Relaxed structures: Pm-3m ZrRu(110) on Cmcm Ta3N5(001)

4 cells of ZrRu(110) on 3 of Ta3N5(001), with [1-1-1] along [1-10]; the film is strained by +3.1% and −3.6% in the plane and +0.0% along its normal. The learned potential PET-MAD placed the film on the substrate, for up to three pairs of terminations. DFT then relaxed up to 6 Å on each side of the interface, with the rest of the substrate held and the rest of the film rigid, and the same atoms of each slab alone.

The interface (75 N, 20 Ru, 45 Ta and 20 Zr atoms), relaxed in r2SCAN+rVV10:
160
Lattice="-1.937 5.1202 0 -9.6851 -5.1202 0 0 0 50.4" pbc="T T F"
N -7.751 -3.101 7.552
N -5.814 2.02 7.552
N -1.94 2.02 7.552
Ta -9.688 -3.659 7.818
Ta -7.751 1.461 7.818
Ta -3.877 1.461 7.818
N -7.75 -0.303 8.275
N -3.876 -0.303 8.275
N -1.939 4.817 8.275
Ta -7.749 -1.88 9.378
Ta -3.875 -1.88 9.378
Ta -1.938 3.241 9.378
N -9.686 -2.613 9.487
N -5.812 -2.613 9.487
N -3.875 2.507 9.487
N -7.747 -0.463 10.886
N -3.873 -0.463 10.886
N -1.935 4.658 10.886
N -7.749 -3.133 11.289
N -5.812 1.987 11.289
N -1.938 1.987 11.289
Ta -9.683 -3.74 11.487
Ta -7.745 1.38 11.487
Ta -3.871 1.38 11.487
Ta -7.748 -1.369 12.7
Ta -3.874 -1.369 12.7
Ta -1.937 3.752 12.7
N -9.685 -1.963 12.839
N -5.811 -1.963 12.839
N -3.874 3.158 12.839
N -9.685 -4.639 13.307
N -7.748 0.482 13.307
N -3.874 0.482 13.307
Ta -9.685 -3.104 14.651
N -7.748 -2.426 14.651
Ta -7.748 2.016 14.651
Ta -3.874 2.016 14.651
N -5.811 2.694 14.651
N -1.937 2.694 14.651
N -9.685 -4.639 15.995
N -7.748 0.482 15.995
N -3.874 0.482 15.995
N -9.685 -1.963 16.462
N -5.811 -1.963 16.462
N -3.874 3.158 16.462
Ta -7.748 -1.369 16.602
Ta -3.874 -1.369 16.602
Ta -1.937 3.752 16.602
Ta -9.685 -3.752 17.835
Ta -7.748 1.368 17.835
Ta -3.874 1.368 17.835
N -7.748 -3.158 17.976
N -5.811 1.963 17.976
N -1.937 1.963 17.976
N -7.748 -0.482 18.443
N -3.874 -0.482 18.443
N -1.937 4.639 18.443
N -9.685 -2.694 19.787
N -5.811 -2.694 19.787
Ta -7.748 -2.016 19.787
Ta -3.874 -2.016 19.787
N -3.874 2.426 19.787
Ta -1.937 3.104 19.787
N -7.748 -0.482 21.131
N -3.874 -0.482 21.131
N -1.937 4.639 21.131
N -7.748 -3.158 21.598
N -5.811 1.963 21.598
N -1.937 1.963 21.598
Ta -9.685 -3.752 21.738
Ta -7.748 1.368 21.738
Ta -3.874 1.368 21.738
Ta -7.748 -1.369 22.972
Ta -3.874 -1.369 22.972
Ta -1.937 3.752 22.972
N -9.685 -1.963 23.111
N -5.811 -1.963 23.111
N -3.874 3.158 23.111
N -9.685 -4.639 23.579
N -7.748 0.482 23.579
N -3.874 0.482 23.579
Ta -9.685 -3.104 24.923
N -7.748 -2.426 24.923
Ta -7.748 2.016 24.923
Ta -3.874 2.016 24.923
N -5.811 2.694 24.923
N -1.937 2.694 24.923
N -9.685 -4.639 26.267
N -7.748 0.482 26.267
N -3.874 0.482 26.267
N -9.685 -1.963 26.734
N -5.811 -1.963 26.734
N -3.874 3.158 26.734
Ta -7.748 -1.369 26.874
Ta -3.874 -1.369 26.874
Ta -1.937 3.752 26.874
Ta -9.689 -3.665 28.037
Ta -7.748 1.426 28.06
Ta -3.874 1.369 28.102
N -7.751 -3.15 28.166
N -5.798 1.962 28.234
N -1.948 1.999 28.165
N -7.81 -0.421 28.744
N -3.836 -0.463 28.83
N -1.937 4.773 29.028
N -9.7 -2.661 29.881
N -5.857 -2.489 29.948
Ta -7.805 -1.935 30.044
N -3.798 2.377 30.045
Ta -5.771 3.054 30.14
Ta -1.913 3.087 30.089
Ta -9.588 -4.433 31.031
Ta -7.864 1.144 31.403
N -5.859 1.299 31.362
N -7.949 -0.753 31.536
Ta -3.904 0.897 31.531
N -8.014 -3.517 31.792
N -1.727 3.92 31.828
N -3.656 -1.062 31.878
N -1.598 1.117 31.967
Zr -1.779 -0.83 33.183
Zr -7.625 -0.912 33.613
Zr -5.839 1.839 33.576
Ru -6.822 -3.509 33.716
Zr -9.698 -3.27 33.674
Ru -10.649 -0.809 33.732
Ru -2.902 1.771 33.7
Ru -4.817 -0.671 33.767
Zr -5.73 -2.059 35.942
Ru -6.742 0.499 35.933
Zr -3.781 0.466 35.889
Ru -0.917 0.521 35.902
Ru -4.741 3.04 35.909
Zr -1.938 3.092 35.934
Ru -8.688 -2.059 35.964
Zr -9.633 0.499 35.996
Zr -9.631 -3.344 38.229
Ru -6.726 -3.344 38.229
Ru -10.6 -0.784 38.229
Zr -7.694 -0.784 38.229
Ru -4.789 -0.784 38.229
Zr -1.883 -0.784 38.229
Zr -5.757 1.776 38.229
Ru -2.852 1.776 38.229
Ru -8.663 -2.066 40.55
Zr -5.753 -2.06 40.565
Zr -9.627 0.5 40.565
Ru -6.726 0.494 40.55
Zr -3.816 0.5 40.565
Ru -0.915 0.494 40.55
Ru -4.789 3.054 40.55
Zr -1.879 3.06 40.565
Ru -6.72 -3.344 42.635
Ru -10.594 -0.784 42.635
Ru -4.783 -0.784 42.635
Ru -2.846 1.776 42.635
Zr -9.628 -3.336 42.882
Zr -7.691 -0.776 42.882
Zr -1.88 -0.776 42.882
Zr -5.754 1.784 42.882

The strained slab of Pm-3m ZrRu(110) alone (20 Ru and 20 Zr atoms), relaxed in r2SCAN+rVV10:
40
Lattice="-1.937 5.1202 0 -9.6851 -5.1202 0 0 0 22.4" pbc="T T F"
Zr -9.633 -3.315 6.565
Zr -7.699 -0.756 6.566
Zr -1.885 -0.757 6.566
Zr -5.757 1.805 6.566
Ru -6.722 -3.317 6.79
Ru -10.591 -0.761 6.79
Ru -4.776 -0.763 6.79
Ru -2.848 1.802 6.79
Ru -8.665 -2.036 8.898
Zr -5.76 -2.035 8.888
Zr -9.634 0.526 8.889
Ru -6.728 0.524 8.897
Zr -3.823 0.525 8.889
Ru -0.917 0.524 8.898
Ru -4.791 3.084 8.899
Zr -1.886 3.085 8.889
Zr -9.634 -3.315 11.201
Ru -6.729 -3.315 11.201
Ru -10.603 -0.755 11.201
Zr -7.697 -0.755 11.201
Ru -4.792 -0.755 11.201
Zr -1.886 -0.755 11.201
Zr -5.76 1.806 11.201
Ru -2.855 1.806 11.201
Ru -8.666 -2.036 13.522
Zr -5.756 -2.031 13.537
Zr -9.63 0.53 13.537
Ru -6.729 0.524 13.522
Zr -3.819 0.53 13.537
Ru -0.918 0.524 13.522
Ru -4.792 3.084 13.522
Zr -1.882 3.09 13.537
Ru -6.723 -3.314 15.607
Ru -10.597 -0.754 15.607
Ru -4.786 -0.754 15.607
Ru -2.849 1.806 15.607
Zr -9.631 -3.307 15.854
Zr -7.694 -0.746 15.854
Zr -1.883 -0.746 15.854
Zr -5.757 1.814 15.854
